Relaxed structures from a DFT study of these cases:
- Mo in place of one Al atom in the top plane of the Al/Co-terminated CoAl(110) surface
- Mo in place of one Al atom 2.1 Å below the Al/Co-terminated CoAl(110) surface
- Mo in place of one Al atom 4.1 Å below the Al/Co-terminated CoAl(110) surface

They can include metastable forms, forms that only their symmetry keeps from distorting, and reference structures, such as a clean host or a free molecule. Many lattices were held, and may come from another functional. Learned potentials proposed many of the starting structures, and made any amorphous part.

A slab (35 Al, 36 Co and 1 Mo atoms), relaxed in rev-vdW-DF2 with the first 24 atoms held:
72
Lattice="8.509 0 0 -2.8363 8.0223 0 0 0 23.5" pbc="T T F"
Al 0 0 5.5
Co 6.145 0.669 5.5
Al 3.782 1.337 5.5
Co 1.418 2.006 5.5
Al -0.945 2.674 5.5
Co 5.2 3.343 5.5
Al 2.836 4.011 5.5
Co 0.473 4.68 5.5
Al -1.891 5.348 5.5
Co 4.255 6.017 5.5
Al 1.891 6.685 5.5
Co -0.473 7.354 5.5
Co 4.255 0 7.506
Al 1.891 0.669 7.506
Co -0.473 1.337 7.506
Al 5.673 2.006 7.506
Co 3.309 2.674 7.506
Al 0.945 3.343 7.506
Co -1.418 4.011 7.506
Al 4.727 4.68 7.506
Co 2.364 5.348 7.506
Al 0 6.017 7.506
Co -2.364 6.685 7.506
Al 3.782 7.354 7.506
Al 0 0 9.504
Co 6.145 0.669 9.515
Al 3.782 1.337 9.507
Co 1.418 2.006 9.514
Al -0.945 2.674 9.507
Co 5.2 3.342 9.515
Al 2.836 4.011 9.504
Co 0.472 4.679 9.514
Al -1.89 5.348 9.504
Co 4.255 6.017 9.506
Al 1.89 6.685 9.504
Co -0.472 7.354 9.514
Al 1.892 0.669 11.525
Co 8.032 1.333 11.512
Al 5.673 2.005 11.527
Co 3.313 2.678 11.512
Al 0.945 3.342 11.525
Co 7.085 4.012 11.514
Al 4.723 4.69 11.516
Co 2.363 5.348 11.506
Al 0 6.017 11.527
Co -2.363 6.685 11.506
Al 3.786 7.343 11.516
Co 1.425 8.021 11.514
Co 6.147 0.67 13.548
Al 3.767 1.332 13.517
Co 1.419 2.006 13.517
Al -0.93 2.679 13.517
Co 5.199 3.341 13.548
Al 2.827 4.021 13.526
Co 0.468 4.68 13.519
Al -1.891 5.362 13.529
Co 4.255 6.017 13.521
Al 1.892 6.672 13.528
Co -0.467 7.353 13.518
Al -2.827 8.013 13.526
Co 4.293 0.015 15.446
Co 8.008 1.324 15.445
Co 3.339 2.687 15.445
Co 7.054 3.996 15.446
Co 2.358 5.34 15.455
Co -2.357 6.693 15.455
Mo 5.673 2.006 15.58
Al 1.908 0.671 15.663
Al 0.93 3.341 15.664
Al 4.722 4.697 15.734
Al 0 6.016 15.671
Al 3.788 7.336 15.735

A slab (35 Al, 36 Co and 1 Mo atoms), relaxed in rev-vdW-DF2 with the first 24 atoms held:
72
Lattice="8.509 0 0 -2.8363 8.0223 0 0 0 23.5" pbc="T T F"
Al 0 0 5.5
Co 6.145 0.669 5.5
Al 3.782 1.337 5.5
Co 1.418 2.006 5.5
Al -0.945 2.674 5.5
Co 5.2 3.343 5.5
Al 2.836 4.011 5.5
Co 0.473 4.68 5.5
Al -1.891 5.348 5.5
Co 4.255 6.017 5.5
Al 1.891 6.685 5.5
Co -0.473 7.354 5.5
Co 4.255 0 7.506
Al 1.891 0.669 7.506
Co -0.473 1.337 7.506
Al 5.673 2.006 7.506
Co 3.309 2.674 7.506
Al 0.945 3.343 7.506
Co -1.418 4.011 7.506
Al 4.727 4.68 7.506
Co 2.364 5.348 7.506
Al 0 6.017 7.506
Co -2.364 6.685 7.506
Al 3.782 7.354 7.506
Al 0 0 9.503
Co 6.145 0.669 9.512
Al 3.782 1.336 9.5
Co 1.421 2.006 9.515
Al -0.946 2.675 9.505
Co 5.198 3.341 9.515
Al 2.836 4.011 9.507
Co 0.474 4.681 9.515
Al -1.891 5.347 9.505
Co 4.252 6.017 9.515
Al 1.89 6.686 9.5
Co -0.473 7.354 9.512
Co 4.254 0 11.502
Al 1.892 0.665 11.524
Co -0.47 1.336 11.511
Al 5.677 2.003 11.524
Co 3.31 2.675 11.526
Al 0.944 3.342 11.523
Co -1.418 4.011 11.517
Al 4.729 4.681 11.522
Co 2.363 5.347 11.526
Al -0.004 6.019 11.524
Co 6.143 6.686 11.511
Al 3.781 7.357 11.524
Al 0 0 13.53
Co 6.154 0.673 13.511
Al 3.792 1.31 13.534
Co 1.425 2.009 13.525
Al -0.935 2.668 13.534
Co 5.198 3.343 13.524
Co 0.475 4.679 13.524
Al 6.608 5.354 13.534
Co 4.247 6.013 13.525
Al 1.881 6.712 13.534
Co -0.481 7.349 13.511
Mo 2.836 4.011 13.638
Co -0.461 1.334 15.445
Co -1.418 4.011 15.44
Co 6.134 6.688 15.445
Co 4.255 0 15.467
Co 3.322 2.651 15.481
Co 2.351 5.372 15.481
Al 1.884 0.648 15.689
Al 5.697 1.996 15.689
Al 0.923 3.335 15.717
Al 4.75 4.688 15.717
Al -0.024 6.027 15.69
Al 3.789 7.374 15.689

A slab (35 Al, 36 Co and 1 Mo atoms), relaxed in rev-vdW-DF2 with the first 24 atoms held:
72
Lattice="8.509 0 0 -2.8363 8.0223 0 0 0 23.5" pbc="T T F"
Al 0 0 5.5
Co 6.145 0.669 5.5
Al 3.782 1.337 5.5
Co 1.418 2.006 5.5
Al -0.945 2.674 5.5
Co 5.2 3.343 5.5
Al 2.836 4.011 5.5
Co 0.473 4.68 5.5
Al -1.891 5.348 5.5
Co 4.255 6.017 5.5
Al 1.891 6.685 5.5
Co -0.473 7.354 5.5
Co 4.255 0 7.506
Al 1.891 0.669 7.506
Co -0.473 1.337 7.506
Al 5.673 2.006 7.506
Co 3.309 2.674 7.506
Al 0.945 3.343 7.506
Co -1.418 4.011 7.506
Al 4.727 4.68 7.506
Co 2.364 5.348 7.506
Al 0 6.017 7.506
Co -2.364 6.685 7.506
Al 3.782 7.354 7.506
Al 8.502 0.003 9.506
Co 6.145 0.671 9.521
Al 3.783 1.342 9.506
Co 1.418 2.006 9.513
Al 7.562 2.669 9.506
Co 5.201 3.34 9.521
Al 2.843 4.008 9.506
Co 0.474 4.683 9.532
Al 6.604 5.343 9.495
Co 4.255 6.017 9.526
Al 1.905 6.691 9.495
Co -0.473 7.351 9.532
Al 1.881 0.695 11.539
Co 8.03 1.335 11.521
Al 5.673 2.006 11.537
Co 3.316 2.676 11.521
Al 0.956 3.317 11.539
Co -1.411 4.014 11.525
Al 4.734 4.673 11.537
Co 2.361 5.348 11.525
Co -2.36 6.686 11.525
Al 3.776 7.361 11.537
Co 1.412 8.02 11.525
Mo 0 6.017 11.566
Co 6.144 0.672 13.521
Co 1.419 2.006 13.536
Co 5.203 3.339 13.521
Co 0.476 4.677 13.528
Co 4.255 6.017 13.515
Co -0.475 7.356 13.528
Al 8.498 0.006 13.557
Al 3.784 1.346 13.557
Al 7.563 2.664 13.557
Al 2.848 4.005 13.557
Al 6.599 5.34 13.578
Al 1.911 6.693 13.578
Co 4.245 0.006 15.471
Co -0.473 1.336 15.471
Co 3.311 2.675 15.471
Co -1.408 4.005 15.47
Co 2.364 5.339 15.47
Co -2.363 6.695 15.47
Al 1.886 0.685 15.717
Al 5.673 2.006 15.683
Al 0.952 3.326 15.717
Al 4.731 4.679 15.683
Al 0.001 6.017 15.706
Al 3.779 7.354 15.683
